Relaxed structures: C2/m NbAs2(20-1) on P63/mmc Zr(10-10)

5 cells of NbAs2(20-1) on 7 of Zr(10-10), with [1-52] along [1-21-6]; the film is strained by +1.8% and −2.0% in the plane and +0.2% along its normal. The learned potential PET-MAD placed the film on the substrate, for up to three pairs of terminations. DFT then relaxed up to 6 Å on each side of the interface, with the rest of the substrate held and the rest of the film rigid, and the same atoms of each slab alone.

The strained slab of C2/m NbAs2(20-1) alone (60 As and 30 Nb atoms), relaxed in r2SCAN+rVV10:
90
Lattice="3.2363 10.2802 0 -9.709 5.1401 0 0 0 25.6" pbc="T T F"
As 0.581 2.85 6.781
As -7.834 4.906 6.781
As -0.714 5.934 6.781
As -2.009 9.018 6.781
As -3.303 12.102 6.781
As -4.284 4.478 6.992
As -5.578 7.562 6.992
As 1.542 8.59 6.992
As -6.873 10.646 6.992
As 0.247 11.674 6.992
Nb -0.543 0.595 7.649
Nb -1.837 3.679 7.649
Nb -3.132 6.763 7.649
Nb -4.426 9.847 7.649
Nb -5.721 12.931 7.649
Nb -6.323 3.709 8.699
Nb 0.797 4.737 8.699
Nb -7.618 6.794 8.699
Nb -0.498 7.821 8.699
Nb -1.792 10.906 8.699
As -3.817 2.913 9.241
As -5.111 5.997 9.241
As 2.008 7.025 9.241
As -6.406 9.082 9.241
As 0.714 10.11 9.241
As -0.38 2.46 9.547
As -1.674 5.544 9.547
As -2.969 8.628 9.547
As -4.263 11.712 9.547
As -5.558 14.796 9.547
As -6.584 3.619 11.42
As 0.535 4.647 11.42
As -7.879 6.703 11.42
As -0.759 7.731 11.42
As -2.054 10.815 11.42
As -3.154 3.163 11.652
As -4.448 6.247 11.652
As -5.743 9.331 11.652
As 1.377 10.359 11.652
As -7.038 12.415 11.652
Nb -0.663 2.367 12.258
Nb -1.958 5.451 12.258
Nb -3.253 8.535 12.258
Nb -4.547 11.62 12.258
Nb -5.842 14.703 12.258
Nb -6.397 5.49 13.35
Nb 0.723 6.518 13.35
Nb -7.691 8.574 13.35
Nb -0.572 9.602 13.35
Nb -1.866 12.686 13.35
As -2.61 1.604 13.952
As -3.905 4.688 13.952
As -5.199 7.772 13.952
As 1.921 8.8 13.952
As -6.494 10.856 13.952
As -0.485 4.238 14.179
As -8.899 6.294 14.179
As -1.779 7.322 14.179
As -3.074 10.406 14.179
As -4.368 13.49 14.179
As -6.656 5.406 16.047
As 0.464 6.434 16.047
As -7.95 8.49 16.047
As -0.831 9.518 16.047
As -2.125 12.602 16.047
As -1.957 1.858 16.321
As -3.251 4.942 16.321
As -4.546 8.026 16.321
As 2.574 9.054 16.321
As -5.84 11.11 16.321
Nb -0.754 4.149 16.895
Nb -9.168 6.205 16.895
Nb -2.048 7.233 16.895
Nb -3.343 10.317 16.895
Nb -4.637 13.401 16.895
Nb -5.205 4.181 17.948
Nb -6.5 7.265 17.948
Nb 0.62 8.293 17.948
Nb -7.794 10.35 17.948
Nb -0.674 11.377 17.948
As -2.761 3.379 18.548
As -4.055 6.463 18.548
As -5.35 9.547 18.548
As 1.77 10.575 18.548
As -6.644 12.631 18.548
As 0.805 2.959 18.798
As -7.609 5.016 18.798
As -0.489 6.044 18.798
As -1.784 9.128 18.798
As -3.078 12.212 18.798
